Relaxed structures from a DFT study of PH3 adsorbed on bare GaN(10-10)

They can include metastable forms and reference structures, such as a clean host or a free molecule. Learned potentials proposed many of the starting structures, and made any amorphous part.

A slab (Ga48H3N48P), relaxed in r2SCAN+rVV10 with the first 48 atoms held:
100
Lattice="10.8451 0 0 -4.9375 9.0948 0 0 0 26" pbc="T T F"
N 8.517 0.959 5
N 0.464 2.475 5
N 3.256 3.991 5
N 6.048 5.507 5
N -2.005 7.022 5
N 0.787 8.538 5
Ga 1.319 0.9 5.248
Ga 4.111 2.416 5.248
Ga 6.903 3.932 5.249
Ga -1.15 5.448 5.248
Ga 1.642 6.963 5.248
Ga 4.434 8.479 5.248
Ga 6.825 0.746 5.797
Ga -1.228 2.262 5.797
Ga 1.564 3.777 5.797
Ga 4.356 5.293 5.797
Ga -3.697 6.809 5.797
Ga -0.904 8.325 5.797
N 3.105 0.939 5.881
N 5.897 2.455 5.882
N -2.155 3.97 5.882
N 0.637 5.486 5.881
N 3.429 7.002 5.881
N -4.624 8.518 5.881
N 7.118 0.207 7.729
N -0.935 1.723 7.729
N 1.857 3.238 7.729
N 4.649 4.754 7.729
N -3.404 6.27 7.729
N -0.612 7.786 7.729
Ga -0.011 0.02 7.779
Ga 2.781 1.536 7.779
Ga 5.574 3.052 7.779
Ga -2.48 4.567 7.779
Ga 0.313 6.083 7.779
Ga 3.105 7.599 7.779
N 1.699 0.199 8.649
Ga 8.215 1.515 8.622
N 4.491 1.715 8.649
Ga 0.163 3.03 8.622
N 7.283 3.232 8.65
Ga 2.955 4.546 8.622
N -0.769 4.747 8.649
Ga 5.747 6.062 8.622
N 2.023 6.262 8.649
Ga -2.306 7.577 8.622
N 4.815 7.778 8.649
Ga 0.486 9.093 8.622
Ga 1.398 0.754 10.509
N 8.519 0.955 10.479
Ga 4.189 2.269 10.511
N 0.466 2.471 10.478
Ga 6.978 3.793 10.507
N 3.259 3.987 10.479
Ga -1.074 5.308 10.503
N 6.053 5.51 10.481
Ga 1.718 6.825 10.506
N -2.003 7.019 10.476
Ga 4.515 8.334 10.511
N 0.782 8.536 10.481
Ga 6.806 0.777 11.341
Ga -1.242 2.288 11.344
Ga 1.55 3.804 11.344
Ga 4.341 5.326 11.341
N 3.089 0.967 11.403
N 5.886 2.482 11.405
N -2.165 3.993 11.397
N 0.624 5.507 11.397
Ga -3.704 6.851 11.364
N 3.412 7.026 11.404
Ga -0.936 8.354 11.364
N -4.639 8.547 11.403
N 7.136 0.186 13.24
N -0.915 1.702 13.247
N 1.863 3.21 13.247
N 4.657 4.728 13.24
N -3.391 6.253 13.231
N -0.604 7.766 13.231
Ga 2.785 1.481 13.34
Ga 5.588 3.022 13.337
Ga 8.367 4.545 13.303
Ga 0.33 6.07 13.304
Ga 3.121 7.571 13.336
Ga -4.904 9.081 13.34
Ga 5.67 6.211 13.85
Ga 5.34 0.144 13.85
Ga 8.139 1.664 13.865
Ga 0.077 3.187 13.868
Ga 2.871 4.692 13.865
N 4.487 1.717 14.133
N 7.286 3.241 14.143
N -0.783 4.771 14.144
N 2.013 6.266 14.143
Ga -2.353 7.664 14.07
N 4.816 7.783 14.133
N 1.706 0.187 14.156
P -1.746 6.542 16.212
H -2.309 5.285 16.483
H -0.385 6.329 16.486
H -2.128 7.241 17.383

A slab (Ga48H3N48P), relaxed in r2SCAN+rVV10 with the first 48 atoms held:
100
Lattice="10.8451 0 0 -4.9375 9.0948 0 0 0 26" pbc="T T F"
N 8.517 0.959 5
N 0.464 2.475 5
N 3.256 3.991 5
N 6.048 5.507 5
N -2.005 7.022 5
N 0.787 8.538 5
Ga 1.319 0.9 5.248
Ga 4.111 2.416 5.248
Ga 6.903 3.932 5.249
Ga -1.15 5.448 5.248
Ga 1.642 6.963 5.248
Ga 4.434 8.479 5.248
Ga 6.825 0.746 5.797
Ga -1.228 2.262 5.797
Ga 1.564 3.777 5.797
Ga 4.356 5.293 5.797
Ga -3.697 6.809 5.797
Ga -0.904 8.325 5.797
N 3.105 0.939 5.881
N 5.897 2.455 5.882
N -2.155 3.97 5.882
N 0.637 5.486 5.881
N 3.429 7.002 5.881
N -4.624 8.518 5.881
N 7.118 0.207 7.729
N -0.935 1.723 7.729
N 1.857 3.238 7.729
N 4.649 4.754 7.729
N -3.404 6.27 7.729
N -0.612 7.786 7.729
Ga -0.011 0.02 7.779
Ga 2.781 1.536 7.779
Ga 5.574 3.052 7.779
Ga -2.48 4.567 7.779
Ga 0.313 6.083 7.779
Ga 3.105 7.599 7.779
N 1.699 0.199 8.649
Ga 8.215 1.515 8.622
N 4.491 1.715 8.649
Ga 0.163 3.03 8.622
N 7.283 3.232 8.65
Ga 2.955 4.546 8.622
N -0.769 4.747 8.649
Ga 5.747 6.062 8.622
N 2.023 6.262 8.649
Ga -2.306 7.577 8.622
N 4.815 7.778 8.649
Ga 0.486 9.093 8.622
Ga 1.398 0.754 10.509
N 8.519 0.955 10.479
Ga 4.189 2.269 10.511
N 0.466 2.471 10.478
Ga 6.978 3.793 10.507
N 3.259 3.987 10.479
Ga -1.074 5.308 10.503
N 6.053 5.51 10.481
Ga 1.718 6.825 10.506
N -2.003 7.019 10.476
Ga 4.515 8.334 10.511
N 0.782 8.536 10.481
Ga 6.806 0.777 11.341
Ga -1.242 2.288 11.344
Ga 1.55 3.804 11.344
Ga 4.341 5.326 11.341
N 3.089 0.967 11.403
N 5.886 2.482 11.405
N -2.165 3.993 11.397
N 0.624 5.507 11.397
Ga -3.704 6.851 11.364
N 3.412 7.026 11.405
Ga -0.936 8.354 11.364
N -4.639 8.547 11.403
N 7.136 0.185 13.24
N -0.915 1.702 13.247
N 1.864 3.21 13.247
N 4.657 4.728 13.24
N -3.391 6.253 13.231
N -0.604 7.766 13.231
Ga 2.785 1.481 13.34
Ga 5.588 3.022 13.337
Ga 8.368 4.545 13.304
Ga 0.33 6.069 13.304
Ga 3.122 7.571 13.337
Ga -4.904 9.081 13.34
Ga 5.341 0.144 13.85
Ga 5.67 6.21 13.85
Ga 8.139 1.664 13.865
Ga 0.078 3.187 13.868
Ga 2.871 4.692 13.865
N 4.487 1.717 14.133
N 7.286 3.241 14.143
N -0.782 4.77 14.144
N 2.013 6.266 14.142
Ga -2.353 7.663 14.069
N 4.816 7.783 14.133
N 1.706 0.186 14.155
P -1.749 6.541 16.213
H -2.315 5.284 16.483
H -0.39 6.324 16.49
H -2.131 7.241 17.384
